Relaxed structures: amorphous SiO2/HfO2 with an oxide layer of 75% B and 25% Ta

Each slab has the added oxide between SiO2 below and HfO2 above. Learned potentials melted, quenched and relaxed it. DFT then relaxed only its middle, for up to 12 steps.

A slab (B6Hf24O110Si24Ta2), relaxed in r2SCAN:
166
Lattice="10.5 0 0 0 10.5 0 0 0 29" pbc="T T F"
O 2.104 0.169 5.419
O 1.002 2.716 5.357
O 2.278 7.878 5.378
O 9.487 4.816 5.474
O 1.642 5.239 5.485
O 3.65 2.209 5.622
O 10.461 9.365 5.681
Si 0.465 4.179 5.899
Si 2.14 1.703 5.971
Si 1.547 9.244 5.96
O 7.857 9.764 6.027
O 6.905 5.936 6.122
O 4.192 6.049 6.064
Si 2.596 6.413 6.083
O 9.032 7.354 6.064
O 5.622 3.816 6.221
Si 8.516 5.862 6.335
O 6.033 1.217 6.393
Si 9.152 8.893 6.493
Si 4.952 2.414 6.569
Si 5.515 5.344 6.736
Si 6.982 0.121 7.096
O 0.287 3.91 7.489
O 2.01 1.713 7.607
O 2.138 6.531 7.638
O 1.738 9.137 7.564
O 8.753 5.523 7.899
O 6.092 9.52 7.926
O 8.085 0.843 8.079
O 4.447 2.524 8.12
O 9.304 9.105 8.128
O 5.449 5.414 8.372
O 3.814 0.083 8.487
Si 2.284 7.912 8.461
Si 3.244 1.565 8.65
Si 9.769 4.477 8.589
O 3.886 8.082 8.709
Si 4.805 9.402 8.896
Si 8.938 10.362 9.067
O 8.912 3.4 9.428
O 0.161 5.357 9.605
O 10.187 0.519 9.931
O 1.537 7.926 9.877
Si 5.482 5.394 10.022
O 2.727 1.672 10.157
O 5.462 9.736 10.314
O 6.793 4.554 10.469
O 8.289 9.739 10.458
O 5.727 6.849 10.741
Si 8.188 3.833 10.827
O 4.095 4.893 10.764
Si 0.305 5.126 11.19
Si 9.637 10.235 11.299
O 1.583 4.146 11.382
Si 1.198 7.94 11.449
Si 3.047 1.41 11.718
O 7.825 2.564 11.688
O 9.335 4.625 11.69
O 0.123 9.079 11.787
Si 3.123 4.223 11.928
O 0.597 6.526 11.927
Si 5.496 10.111 11.869
O 4.002 0.176 12.124
O 3.78 2.765 12.171
Si 5.738 7.21 12.323
O 2.54 8.174 12.308
O 6.478 0.677 12.532
O 9.181 0.542 12.602
O 1.69 1.114 12.555
O 5.946 8.765 12.605
Si 7.848 1.445 12.821
O 4.342 6.91 13.094
O 6.823 6.353 13.175
B 3.153 7.526 13.334
O 2.941 4.809 13.419
B 1.946 0.832 13.888
O 7.944 1.98 14.325
O 1.901 10.05 14.324
O 2.624 7.399 14.607
O 2.353 1.908 14.652
O 7.055 4.119 14.748
B 8.01 3.17 15.002
Ta 6.672 5.973 15.042
Hf 3.061 5.382 15.294
O 6.613 7.97 15.391
B 3.198 2.004 15.731
O 4.903 5.796 15.694
O 0.262 7.279 15.727
Ta 1.294 8.862 15.693
O 8.994 3.373 15.915
O 3.731 3.251 16.046
O 10.385 10.009 16.035
O 8.173 6.076 16.145
O 3.471 0.903 16.482
B 6.893 8.549 16.541
O 2.08 5.223 16.984
O 8.132 8.66 17.19
O 2.458 9.021 17.167
Hf 9.576 6.811 17.277
O 5.881 8.946 17.443
O 6.265 4.7 17.629
O 8.332 1.367 17.673
O 0.445 1.536 17.731
Hf 9.594 3.063 17.737
O 5.466 1.592 17.91
Hf 4.674 3.551 17.933
Hf 4.352 10.302 17.874
Hf 9.697 10.323 17.908
O 10.208 5.024 17.974
O 0.036 8.432 18.138
O 2.91 3.089 18.838
Hf 1.668 4.935 18.943
O 3.834 5.419 18.894
O 8.19 6.794 19.047
O 3.657 7.805 19.018
B 4.341 6.657 19.136
Hf 7.021 1.49 19.223
O 8.258 3.317 19.248
Hf 1.767 8.587 19.207
Hf 7.088 8.581 19.217
Hf 1.712 1.578 19.314
Hf 7.198 5.027 19.29
O 3.005 10.498 19.28
O 8.25 10.144 19.451
O 0.517 3.28 19.701
O 1.081 6.721 19.691
O 5.667 6.751 19.654
O 5.717 10.225 19.68
O 0.49 10.329 19.693
O 5.756 3.308 19.761
O 1.716 1.532 21.381
O 6.963 1.528 21.369
O 1.72 5.03 21.387
O 6.966 5.035 21.371
O 1.717 8.525 21.38
O 6.965 8.527 21.375
O 4.437 1.52 21.569
O 9.692 1.53 21.57
O 4.442 5.024 21.578
O 9.693 5.027 21.575
O 4.44 8.521 21.575
O 9.691 8.528 21.569
Hf 0.31 3.279 21.869
Hf 5.553 3.272 21.852
Hf 0.311 6.778 21.866
Hf 5.559 6.773 21.863
Hf 0.308 10.278 21.86
Hf 5.554 10.273 21.858
Hf 2.972 1.52 22.965
Hf 8.22 1.527 22.954
Hf 2.975 5.021 22.971
Hf 8.22 5.027 22.957
Hf 2.972 8.519 22.966
Hf 8.223 8.527 22.957
O 1.681 3.272 23.344
O 6.928 3.28 23.32
O 1.68 6.779 23.342
O 6.93 6.779 23.336
O 1.681 10.277 23.332
O 6.928 10.283 23.326
O 4.124 3.267 23.388
O 9.368 3.276 23.39
O 4.124 6.769 23.393
O 9.37 6.779 23.384
O 4.123 10.27 23.39
O 9.37 10.277 23.383

A slab (B6Hf24O110Si24Ta2), relaxed in r2SCAN:
166
Lattice="10.5 0 0 0 10.5 0 0 0 29" pbc="T T F"
O 3.56 4.599 5.317
O 1.228 3.155 5.52
O 5.62 2.829 5.644
O 6.222 5.467 5.572
O 1.014 5.761 5.67
O 0.452 0.403 5.915
O 6.392 0.08 6.028
Si 5.069 4.354 5.964
Si 2.032 4.522 5.969
O 8.871 6.285 5.985
O 6.923 8.059 6.093
O 0.21 8.219 6.175
Si 7.275 6.494 6.327
Si 0.953 1.858 6.481
Si 10.4 6.647 6.472
Si 6.131 1.59 6.596
Si 10.399 9.663 6.848
Si 7.186 9.444 6.907
O 8.786 9.761 7.018
O 2.431 1.623 7.091
O 7.603 1.926 7.155
O 10.278 2.245 7.535
O 4.848 4.446 7.571
O 2.263 4.556 7.581
O 5.017 1.381 7.749
O 8.531 4.134 7.911
O 7.056 6.276 7.918
Si 8.781 2.547 8.043
O 0.083 6.417 8.082
Si 3.51 1.493 8.283
O 0.661 9.747 8.293
O 6.623 9.384 8.443
Si 3.548 4.322 8.54
Si 7.683 5.137 8.849
O 3.064 0.186 9.092
O 3.448 2.837 9.187
O 8.763 1.982 9.565
Si 10.341 5.999 9.609
Si 1.542 10.282 9.565
O 3.668 5.453 9.663
O 6.578 4.504 9.861
O 8.764 5.778 9.865
Si 6.029 9.652 9.882
O 0.684 4.715 10.14
O 0.701 1.037 10.156
O 4.599 8.894 10.154
O 5.96 0.706 10.353
O 0.228 7.3 10.435
Si 9.796 1.57 10.775
O 1.803 9.244 10.775
O 6.738 8.821 11.145
Si 3.882 5.785 11.232
Si 6.305 4.277 11.441
Si 1.393 7.823 11.39
O 2.613 6.752 11.508
Si 0.771 4.007 11.629
O 5.144 6.735 11.618
Si 5.215 8.323 11.569
O 9.146 0.41 11.684
O 10.08 2.894 11.661
O 4.681 4.384 11.739
O 6.617 2.761 11.823
Si 6.038 1.283 11.874
O 2.182 3.347 11.95
O 7.258 5.188 12.407
O 4.556 1.174 12.632
O 0.451 5.18 12.719
B 8.299 10.44 12.652
O 7.027 0.44 12.8
O 4.524 9.022 12.842
O 0.76 7.869 12.868
O 8.649 9.454 13.506
Hf 3.418 3.319 13.591
O 3.341 5.271 13.661
Si 0.587 6.479 13.686
Si 4.23 10.394 13.661
Ta 7.821 6.072 13.981
O 7.093 7.765 14.138
O 2.71 0.039 14.188
O 9.592 6.465 14.356
B 7.797 8.972 14.485
O 5.11 3.068 14.601
B 2.988 5.967 14.805
O 1.711 6.508 14.826
O 5.171 10.454 14.965
O 2.217 3.022 15.08
O 7.349 5.012 15.356
B 2.371 10.322 15.548
O 7.647 1.597 15.593
O 7.633 9.458 15.687
O 3.865 6.081 15.796
Hf 6.471 3.155 15.95
O 1.158 0.037 16.027
B 4.736 10.072 16.23
B 1.751 3.324 16.341
O 3.383 9.871 16.41
O 1.356 4.56 16.69
Ta 7.598 0.349 17.07
O 5.654 9.937 17.206
O 1.753 2.33 17.341
O 9.293 9.896 17.431
O 6.161 1.931 17.545
O 5.887 4.516 17.49
O 9.086 1.78 17.721
O 9.106 4.617 17.698
O 9.197 7.119 17.665
O 5.815 7.163 17.737
Hf 0.336 0.695 17.767
Hf 4.095 6.042 17.775
O 2.198 6.94 17.811
Hf 0.367 5.819 17.994
Hf 7.49 5.877 18.13
O 3.689 4.384 18.774
O 7.413 9.741 18.94
O 0.697 9.632 18.988
Hf 9.216 8.56 19.081
Hf 5.646 8.691 19.13
Hf 2.241 3.101 19.248
Hf 5.743 3.091 19.18
Hf 9.113 3.203 19.203
Hf 2.307 8.404 19.242
O 3.874 9.568 19.178
O 0.58 4.39 19.348
O 7.388 4.484 19.537
O 0.477 1.827 19.594
O 4.041 7.081 19.637
O 3.978 2.035 19.677
O 7.442 2.011 19.736
O 0.38 7.162 19.655
O 7.552 7.24 19.66
O 2.215 3.091 21.308
O 5.718 3.094 21.305
O 9.209 3.097 21.309
O 2.231 8.34 21.301
O 5.725 8.343 21.301
O 9.217 8.345 21.307
O 2.22 0.565 21.497
O 5.724 0.568 21.496
O 9.222 0.567 21.499
O 2.224 5.813 21.5
O 5.724 5.815 21.503
O 9.224 5.819 21.511
Hf 0.471 1.681 21.79
Hf 3.972 1.682 21.785
Hf 7.472 1.686 21.788
Hf 0.476 6.928 21.79
Hf 3.975 6.931 21.787
Hf 7.472 6.934 21.793
Hf 2.221 4.344 22.893
Hf 5.72 4.345 22.893
Hf 9.219 4.346 22.897
Hf 2.226 9.593 22.886
Hf 5.725 9.596 22.885
Hf 9.223 9.597 22.89
O 0.473 0.24 23.316
O 3.973 0.244 23.31
O 7.475 0.246 23.313
O 0.466 3.049 23.263
O 3.971 3.051 23.26
O 7.465 3.052 23.266
O 0.475 5.491 23.323
O 3.97 5.494 23.318
O 7.47 5.495 23.322
O 0.481 8.299 23.257
O 3.979 8.302 23.258
O 7.469 8.304 23.265

A slab (B6Hf24O110Si24Ta2), relaxed in r2SCAN:
166
Lattice="10.5 0 0 0 10.5 0 0 0 29" pbc="T T F"
O 8.038 7.598 5.302
O 9.515 9.741 5.325
O 1.297 8.131 5.388
O 1.614 5.299 5.505
O 1.598 0.231 5.552
O 8.597 4.931 5.688
O 2.584 2.646 5.802
O 6.602 9.758 5.781
Si 8.099 9.102 5.932
Si 0.568 9.525 5.885
Si 1.216 6.733 6.229
O 4.185 0.449 6.263
O 0.085 3.268 6.3
Si 1.607 3.85 6.31
Si 8.619 6.443 6.266
Si 2.69 1.112 6.385
O 10.165 6.702 6.668
Si 9.147 3.828 6.763
O 7.977 2.748 6.929
Si 5.559 10.349 6.921
O 8.351 9.051 7.544
O 0.426 9.484 7.512
O 7.773 6.522 7.639
O 2.138 6.81 7.564
O 6.371 1.012 7.668
O 2.039 4.202 7.828
O 2.243 1.185 7.954
O 9.152 0.88 8.129
Si 7.746 1.691 8.125
O 5.19 9.317 8.153
O 9.245 4.48 8.272
Si 9.56 9.828 8.299
Si 2.451 5.575 8.576
Si 8.066 5.465 8.819
O 4.051 5.562 8.822
O 6.657 4.666 8.899
Si 2.341 0.815 9.552
O 7.601 2.299 9.626
Si 5.402 5.333 9.689
Si 5.062 9.841 9.703
O 3.84 0.344 9.799
O 1.4 5.556 9.809
O 9.229 9.505 9.829
O 9.008 6.103 10.028
O 6.317 0.202 10.205
O 6.195 6.623 10.285
O 1.428 10.168 10.304
O 2.156 2.18 10.396
O 0.529 7.776 10.435
Si 0.077 6.23 10.516
O 4.923 8.691 10.826
Si 7.063 1.454 10.893
O 4.916 4.393 10.874
Si 8.672 9.675 11.338
Si 6.113 7.763 11.439
Si 0.877 9.034 11.363
O 7.515 8.57 11.616
O 8.23 0.69 11.704
O 6.241 2.367 11.918
Si 2.258 2.5 11.976
O 0.124 5.691 12.034
Si 5.19 3.56 12.214
O 10.033 9.482 12.189
O 1.146 3.606 12.295
O 3.745 2.877 12.487
B 1.135 4.944 12.575
O 1.766 8.543 12.646
O 1.802 1.187 12.834
O 5.685 7.122 12.84
O 5.78 4.546 13.349
O 2.113 5.475 13.338
Si 6.046 6.044 14.03
Si 1.313 8.102 14.168
O 9.942 1.464 14.363
O 0.018 7.219 14.499
Ta 1.169 0.795 14.553
O 7.521 6.345 14.578
O 7.655 1.579 14.894
B 8.859 2.177 14.863
O 2.701 7.65 14.916
O 3.291 0.336 14.969
Hf 3.109 5.396 15.03
O 0.959 9.501 15.01
O 3.731 3.413 15.14
O 4.947 6.172 15.206
O 9.113 3.433 15.339
O 8.479 9.198 15.509
Hf 8.91 7.254 15.698
Hf 7.179 0.016 16
O 1.501 1.935 16.02
Ta 3.626 1.863 16.088
O 5.685 9.066 16.128
Hf 3.507 8.916 16.386
B 8.852 4.109 16.509
O 1.922 5.239 16.476
O 5.404 1.444 16.585
O 9.289 5.402 16.631
B 5.972 8.191 17.25
O 2.611 10.317 17.401
O 10.082 7.646 17.549
O 7.191 7.657 17.511
O 8.248 3.464 17.579
O 2.27 7.691 17.569
O 7.623 0.613 17.796
O 3.148 2.583 17.836
O 10.446 0.386 17.908
O 4.759 8.1 17.91
Hf 0.763 5.879 17.967
Hf 1.02 2.076 18.225
O 0.321 3.896 18.203
Hf 6.329 2.37 18.288
O 5.834 4.251 18.312
Hf 0.975 9.168 18.308
B 3.495 2.131 19.155
B 5.988 5.284 19.185
Hf 8.534 7.539 19.332
O 4.759 1.856 19.418
Hf 3.435 7.292 19.445
Hf 8.854 0.338 19.458
Hf 9.084 3.895 19.485
O 9.763 5.828 19.467
O 2.018 5.93 19.572
O 4.95 6.041 19.55
O 9.922 9.068 19.63
O 10.048 2.078 19.692
O 7.279 5.549 19.725
O 2.296 1.992 19.814
O 7.535 2.229 19.848
O 2.178 8.956 19.845
O 7.46 9.185 19.857
O 3.357 0.399 21.514
O 8.608 0.399 21.518
O 3.355 3.899 21.516
O 8.607 3.899 21.52
O 3.357 7.399 21.513
O 8.609 7.398 21.519
O 0.829 0.399 21.707
O 6.079 0.399 21.711
O 0.827 3.9 21.711
O 6.077 3.897 21.71
O 0.828 7.4 21.71
O 6.081 7.398 21.71
Hf 7.195 2.149 22.003
Hf 1.943 2.15 21.998
Hf 7.194 5.647 22.001
Hf 1.943 5.651 21.997
Hf 1.944 9.149 21.995
Hf 7.195 9.149 22
Hf 4.607 0.397 23.1
Hf 9.86 0.398 23.102
Hf 4.606 3.897 23.101
Hf 9.857 3.898 23.105
Hf 4.608 7.398 23.098
Hf 9.858 7.399 23.103
O 0.505 2.147 23.524
O 5.754 2.148 23.528
O 3.312 2.151 23.473
O 8.564 2.151 23.478
O 0.505 5.649 23.525
O 5.752 5.647 23.523
O 3.311 5.653 23.471
O 8.562 5.65 23.477
O 0.506 9.149 23.523
O 5.754 9.147 23.523
O 3.313 9.152 23.47
O 8.563 9.151 23.476

A slab (B6Hf24O110Si24Ta2), relaxed in r2SCAN:
166
Lattice="10.5 0 0 0 10.5 0 0 0 29" pbc="T T F"
O 6.117 7.909 5.312
O 3.55 8.438 5.25
O 0.806 8.001 5.445
O 8.722 7.001 5.483
O 2.307 5.9 5.692
O 5.354 0.035 5.91
Si 2.321 7.546 5.872
Si 4.986 8.916 5.937
O 6.654 5.325 5.953
Si 7.18 6.887 6.043
O 6.625 2.439 6.314
Si 10.06 7.42 6.349
Si 6.469 0.862 6.834
O 7.717 10.283 6.778
O 0.992 3.598 6.886
Si 6.401 3.985 6.895
Si 1.484 5.181 6.94
O 0.138 6.085 7.11
O 9.618 8.591 7.401
O 4.889 4.062 7.465
O 7.299 7.582 7.528
O 2.421 7.739 7.487
O 4.834 8.659 7.543
Si 8.091 9.01 7.766
O 7.447 4.266 8.095
Si 1.266 2.675 8.22
O 2.571 5.163 8.166
O 0.709 1.144 8.333
Si 3.432 8.661 8.338
O 2.777 10.134 8.33
O 2.889 2.609 8.411
O 6.251 1.048 8.459
Si 3.678 4.028 8.531
Si 1.571 0.125 9.314
O 8.236 9.389 9.333
O 0.801 3.53 9.518
Si 7.846 4.478 9.608
O 8.428 5.986 9.732
O 0.448 9.568 9.777
O 3.428 8.15 9.854
Si 5.877 0.621 9.986
O 4.07 4.521 10.041
O 8.896 3.443 10.259
O 4.642 1.597 10.392
O 5.523 6.82 10.418
Si 9.483 9.334 10.4
O 5.501 9.562 10.434
O 6.52 4.299 10.461
O 2.261 0.628 10.72
O 7.199 1.067 10.78
Si 10.377 3.83 10.797
Si 5.283 5.248 10.826
Si 4.7 8.164 10.853
Si 9.102 6.385 11.153
O 9.554 7.914 11.151
O 10.376 5.387 11.29
Si 3.488 1.37 11.502
O 9.12 10.42 11.553
B 7.886 0.461 11.776
O 0.302 2.949 12.062
O 2.881 2.645 12.261
O 7.979 6.156 12.291
O 5.349 5.267 12.444
O 4.192 8.008 12.368
O 4.379 0.606 12.698
O 7.277 0.348 12.99
Si 1.525 2.953 13.138
Si 6.737 5.68 13.201
B 3.616 7.748 13.634
Ta 5.709 0.636 14.024
O 1.651 4.232 14.037
O 7.247 4.353 13.953
O 1.193 1.66 14.07
O 6.369 6.951 14.129
O 3.374 6.528 14.169
O 3.342 8.867 14.382
O 9.941 10.353 14.522
O 6.376 2.269 14.627
B 9.718 9.104 14.64
O 9.524 7.892 14.781
O 6.11 9.501 14.93
B 6.716 3.589 14.952
Si 0.587 0.828 15.258
Si 6.283 7.896 15.406
O 4.298 0.95 15.539
Hf 2.562 5.269 15.513
O 3.652 3.329 15.77
O 0.809 6.138 15.887
O 1.707 10.396 15.971
O 6.542 4.08 16.171
Hf 3.682 9.555 16.179
B 4.215 2.259 16.287
O 4.942 7.815 16.331
O 7.469 7.593 16.455
O 10.464 1.407 16.625
Hf 9.78 6.954 16.771
O 4.842 2.088 17.525
O 3.162 5.645 17.453
O 9.986 8.716 17.696
O 8.576 5.594 17.846
O 2.23 2.063 17.916
O 2.493 9.5 17.94
O 5.017 9.771 17.853
Ta 1.228 0.556 17.973
O 7.635 2.381 18.088
Hf 6.743 4.344 18.116
O 7.487 9.712 18.053
Hf 6.248 7.979 18.238
O 5.783 6.041 18.282
Hf 6.341 0.823 18.449
O 0.531 6.371 18.488
O 10.175 0.635 19.171
Hf 3.863 5.77 19.23
O 5.041 3.946 19.298
Hf 3.588 2.531 19.44
B 0.876 7.303 19.444
Hf 8.978 9.311 19.41
O 4.662 7.806 19.544
Hf 9.026 2.361 19.567
O 10.316 3.827 19.569
Hf 3.734 9.589 19.559
Hf 9.463 5.571 19.659
O 7.599 7.779 19.814
O 2.253 0.588 19.921
O 4.891 0.806 19.853
O 2.154 7.541 19.874
O 7.699 0.675 20.034
O 2.589 4.185 19.969
O 7.787 4.191 19.955
O 10.262 7.727 20.14
O 3.537 2.413 21.615
O 8.787 2.41 21.613
O 3.538 5.902 21.613
O 8.787 5.907 21.613
O 3.541 9.402 21.609
O 8.793 9.405 21.613
O 1.008 2.405 21.804
O 6.258 2.407 21.807
O 1.009 5.904 21.804
O 6.259 5.905 21.81
O 1.013 9.405 21.811
O 6.264 9.404 21.802
Hf 2.124 0.657 22.094
Hf 7.376 0.657 22.09
Hf 2.128 4.156 22.096
Hf 7.377 4.156 22.096
Hf 2.128 7.654 22.091
Hf 7.379 7.654 22.095
Hf 4.79 2.405 23.2
Hf 10.039 2.406 23.198
Hf 4.79 5.903 23.201
Hf 10.041 5.905 23.199
Hf 4.793 9.403 23.193
Hf 10.04 9.404 23.2
O 0.684 0.657 23.623
O 3.493 0.658 23.565
O 5.934 0.652 23.614
O 8.741 0.659 23.566
O 0.688 4.153 23.621
O 3.494 4.162 23.574
O 5.938 4.152 23.625
O 8.745 4.162 23.571
O 0.69 7.653 23.621
O 3.497 7.656 23.564
O 5.939 7.657 23.622
O 8.747 7.657 23.57

A slab (B6Hf24O110Si24Ta2), relaxed in r2SCAN:
166
Lattice="10.5 0 0 0 10.5 0 0 0 29" pbc="T T F"
O 10.174 3.996 5.253
O 0.719 6.55 5.321
O 10.313 9.225 5.413
O 9.475 1.37 5.644
O 7.575 3.194 5.554
O 2.319 4.42 5.631
O 6.128 1.006 5.731
O 4.923 3.544 5.905
Si 0.816 5 5.885
Si 9.132 2.937 5.961
Si 0.765 8.012 6.024
O 2.261 8.677 6.084
Si 6.217 2.586 6.232
O 4.152 6.164 6.173
Si 10.264 0.127 6.298
O 5.412 8.695 6.307
Si 3.755 4.588 6.404
O 3.888 0.28 6.484
O 1.303 0.606 6.513
Si 5.433 10.312 6.625
Si 2.505 10.096 6.886
Si 4.936 7.294 7.05
O 0.504 5.069 7.483
O 6.242 6.45 7.497
O 9.269 3.171 7.565
O 0.287 7.834 7.569
O 9.679 10.195 7.76
O 6.409 2.52 7.857
O 8.171 8.088 7.918
O 3.454 4.271 7.968
O 6.099 10.469 8.108
Si 9.619 8.668 8.318
Si 9.75 4.507 8.35
O 4.032 7.667 8.354
O 8.523 5.543 8.476
Si 7.463 6.754 8.49
O 2.544 9.824 8.479
Si 6.594 1.3 8.918
Si 3.506 3.768 9.446
Si 3.258 8.677 9.398
O 8.073 1.075 9.537
O 10.401 4.33 9.821
O 6.826 7.035 9.924
O 9.756 8.502 9.896
O 2.199 3.078 9.976
O 4.935 3.966 10.039
O 5.637 1.601 10.207
O 2.135 7.815 10.178
O 4.18 9.398 10.518
O 7.584 3.3 10.647
Si 0.694 3.298 10.773
Si 8.515 1.923 10.872
O 10.14 2.074 10.872
Si 6.002 3.014 10.949
Si 6.845 7.048 11.549
Si 9.466 8.525 11.497
Si 1.791 7.715 11.779
O 8.845 9.95 11.844
O 8.405 7.359 11.919
O 6.27 5.59 11.955
O 1.411 6.192 12.092
O 5.781 8.117 12.088
Si 4.453 9.049 12.123
O 1.192 3.712 12.226
O 3.617 4.911 12.211
O 0.434 8.498 12.164
O 7.873 1.438 12.28
O 5.539 3.22 12.459
O 3.111 8.21 12.564
B 7.951 0.094 12.673
Si 5.14 4.781 12.795
Si 2.095 4.946 12.83
O 4.662 10.258 13.145
O 7.241 10.028 13.622
O 5.177 5.19 14.313
O 2.114 5.06 14.406
O 7.171 6.484 14.712
O 3.256 3.078 14.894
Ta 5.706 10.491 14.86
B 6.186 5.632 15.159
B 2.936 4.365 15.311
O 7.037 1.149 15.61
B 3.233 1.927 15.643
O 4.363 1.143 15.705
O 5.417 9.029 15.852
O 10.265 1.765 16.024
O 2.078 1.516 16.223
O 9.33 5.171 16.316
Ta 8.267 6.704 16.334
O 9.502 8.056 16.25
O 3.364 4.924 16.419
O 6.226 5.205 16.425
B 0.929 2.161 16.625
Hf 8.541 1.416 16.837
O 0.961 3.11 17.639
O 6.882 7.422 17.587
O 8.719 10.21 17.776
O 6.106 3.006 17.943
Hf 4.791 4.674 17.852
O 0.974 6.59 17.908
O 3.645 2.901 17.988
O 8.764 3.028 18.038
O 3.678 10.091 17.99
O 6.202 10.27 18.039
O 4.101 6.706 18.106
Hf 5.107 8.508 18.102
Hf 10.21 4.811 18.189
Hf 10.283 8.311 18.232
O 9.036 6.58 18.288
Hf 5.011 1.349 18.38
O 0.563 10.319 18.545
O 6.411 5.109 19.346
B 0.145 0.795 19.438
Hf 2.476 6.579 19.382
Hf 2.364 3.143 19.495
Hf 7.451 3.344 19.506
Hf 7.628 10.125 19.507
O 1.241 4.798 19.607
Hf 7.506 6.765 19.568
O 1.336 8.293 19.627
Hf 2.465 10.022 19.553
O 6.67 1.441 19.809
O 3.757 4.765 19.835
O 6.398 8.436 19.805
O 9.39 1.04 19.919
O 1.253 1.435 19.94
O 9.001 4.768 19.947
O 3.8 8.412 19.947
O 9.043 8.465 19.899
O 3.826 1.309 20.005
O 2.682 3.112 21.613
O 7.933 3.115 21.618
O 2.674 6.598 21.616
O 7.924 6.598 21.618
O 2.681 10.102 21.615
O 7.933 10.102 21.616
O 5.207 3.107 21.81
O 10.457 3.104 21.808
O 5.2 6.606 21.817
O 10.45 6.601 21.812
O 5.203 10.103 21.811
O 10.457 10.099 21.804
Hf 4.092 1.357 22.099
Hf 9.343 1.351 22.098
Hf 4.086 4.855 22.103
Hf 9.333 4.851 22.104
Hf 9.338 8.35 22.1
Hf 4.087 8.354 22.103
Hf 1.424 3.103 23.196
Hf 6.675 3.107 23.2
Hf 1.419 6.599 23.2
Hf 6.67 6.604 23.203
Hf 1.423 10.099 23.195
Hf 6.673 10.104 23.198
O 0.276 1.349 23.623
O 2.715 1.355 23.564
O 5.526 1.355 23.626
O 7.966 1.356 23.564
O 0.269 4.851 23.63
O 2.71 4.853 23.574
O 5.519 4.855 23.632
O 7.96 4.855 23.579
O 0.272 8.352 23.628
O 2.711 8.352 23.571
O 5.522 8.358 23.633
O 7.963 8.352 23.569
